Relaxed surfaces of CuZn2AlSe4 (I-42m)

Miller indices refer to the conventional cell with roughly a = 5.7 Å, c = 11.3 Å. A slab's termination, or an adsorbate's site, needn't be the most stable one. Unless it was free, the lattice is the bulk crystal's, which may come from another functional.

A (110) slab (3 Al, 3 Cu, 12 Se and 6 Zn atoms), relaxed in r2SCAN with the first 8 atoms held:
24
Lattice="6.868 0 0 -2.2529 6.488 0 0 0 24.104" pbc="T T F"
Zn 3.434 0 11.063
Se 5.757 0.791 11.051
Zn -1.126 3.244 11.063
Se 1.196 4.035 11.074
Cu 0 0 13.053
Se 2.272 0.841 13.053
Al 2.308 3.244 13.053
Se 4.566 4.066 13.053
Se 1.266 3.985 6.738
Se 5.818 0.747 7.079
Zn -0.711 3.101 7.604
Zn 1.453 6.143 7.604
Cu 2.123 3.375 8.889
Se 2.259 0.879 9.086
Se 4.526 4.066 9.086
Al -2.23 6.472 9.061
Se 5.711 0.823 15.026
Se 1.159 4.061 14.99
Zn 3.384 0.037 15.121
Zn 5.691 3.279 15.121
Cu 2.648 3.002 16.48
Al -1.914 6.247 16.491
Se 2.313 0.769 17.183
Se 4.647 4.05 17.183

A (101) slab (6 Al, 6 Cu, 24 Se and 12 Zn atoms), relaxed in r2SCAN:
48
Lattice="5.63 0 0 0 12.5293 0 0 0 29.2287" pbc="T T F"
Se 4.374 4.481 7.54
Se 1.608 10.539 7.579
Cu 0.048 12.068 8.056
Zn 3.07 3.029 8.73
Se 1.444 6.828 8.826
Zn 0.327 8.914 8.824
Se 4.015 0.712 9.002
Al 5.547 5.085 9.451
Al 2.73 11.276 9.558
Se 1.286 3.206 10.266
Se 4.123 9.426 10.262
Zn 2.743 7.407 10.794
Zn 5.596 1.219 10.859
Se 4.223 5.588 11.428
Se 1.367 11.84 11.462
Cu 2.785 3.752 12.082
Cu 5.589 9.972 12.107
Se 1.394 8.131 12.733
Se 4.196 1.891 12.762
Zn 5.596 6.23 13.343
Zn 2.789 12.504 13.361
Se 1.376 4.322 13.983
Se 4.178 10.58 13.983
Al 5.601 2.486 14.626
Al 2.786 8.719 14.602
Se 1.363 0.624 15.246
Se 4.191 6.883 15.246
Zn 2.781 4.975 15.886
Zn 5.604 11.23 15.867
Se 4.209 3.074 16.495
Se 1.381 9.313 16.467
Cu 2.774 1.232 17.122
Cu 5.6 7.453 17.147
Se 1.408 5.616 17.801
Se 4.182 11.894 17.767
Zn 5.558 3.798 18.435
Zn 2.781 9.986 18.37
Se 1.308 1.779 18.967
Se 4.101 7.999 18.963
Al 5.545 12.458 19.671
Al 2.732 6.12 19.777
Se 1.2 10.492 20.227
Zn 3.142 2.29 20.405
Se 4.259 4.376 20.402
Zn 0.255 8.175 20.499
Cu 2.863 11.665 21.173
Se 4.423 0.665 21.65
Se 1.559 6.723 21.689

A (102) slab (6 Al, 6 Cu, 24 Se and 12 Zn atoms), relaxed in r2SCAN:
48
Lattice="5.63 0 0 0 15.8768 0 0 0 24.1244" pbc="T T F"
Se 4.255 7.906 6.828
Se 4.177 11.879 6.776
Se 4.311 3.909 7.016
Se 4.204 15.771 7.043
Cu 3.233 5.946 7.598
Zn 3.131 9.824 7.551
Zn 3.139 1.984 7.706
Al 3.216 13.747 7.715
Zn 5.468 7.869 8.883
Cu 5.355 11.897 8.879
Al 5.539 4.002 9.032
Se 1.346 5.918 9.054
Se 1.276 9.941 9.098
Se 1.325 13.785 9.121
Zn 5.609 15.853 9.066
Se 1.297 1.999 9.201
Se 4.18 3.922 11.038
Se 4.159 7.954 11.032
Al 2.694 9.854 11.041
Se 4.102 11.833 10.981
Cu 2.77 1.951 11.128
Zn 2.752 5.93 11.066
Se 4.168 15.835 11.088
Zn 2.72 13.857 11.181
Zn 5.535 11.86 12.943
Cu 5.585 7.89 12.996
Se 1.353 9.882 13.037
Se 1.344 1.887 13.092
Zn 5.567 3.91 13.058
Se 1.365 5.918 13.087
Se 1.287 13.884 13.144
Al 5.509 15.863 13.083
Se 4.112 7.842 14.924
Se 4.14 11.932 15.004
Se 4.091 15.776 15.027
Se 4.161 3.923 15.071
Al 2.724 5.838 15.093
Zn 2.794 9.864 15.059
Zn 2.653 1.972 15.241
Cu 2.54 13.82 15.245
Zn 0.324 7.857 16.418
Al 0.401 11.97 16.41
Cu 0.419 3.894 16.527
Zn 0.316 0.016 16.574
Se 1.496 5.931 17.108
Se 1.389 9.946 17.081
Se 1.44 1.934 17.296
Se 1.362 13.838 17.348

A (001) slab (3 Al, 3 Cu, 12 Se and 6 Zn atoms), relaxed in r2SCAN:
24
Lattice="5.63 0 0 0 5.63 0 0 0 30.9297" pbc="T T F"
Se 1.645 1.285 8.427
Zn 0 2.815 8.369
Se 3.985 4.345 8.427
Cu 0 0 9.749
Al 2.815 2.815 9.884
Se 4.243 1.416 11.232
Se 1.387 4.214 11.232
Zn 2.815 0 12.649
Zn 0 2.815 12.685
Se 1.406 1.395 14.102
Se 4.224 4.234 14.102
Al 0 0 15.465
Cu 2.815 2.815 15.465
Se 4.224 1.395 16.828
Se 1.406 4.234 16.828
Zn 0 2.815 18.245
Zn 2.815 0 18.28
Se 1.387 1.416 19.698
Se 4.243 4.214 19.698
Al 2.815 2.815 21.046
Cu 0 0 21.181
Se 3.985 1.285 22.502
Se 1.645 4.345 22.502
Zn 0 2.815 22.56
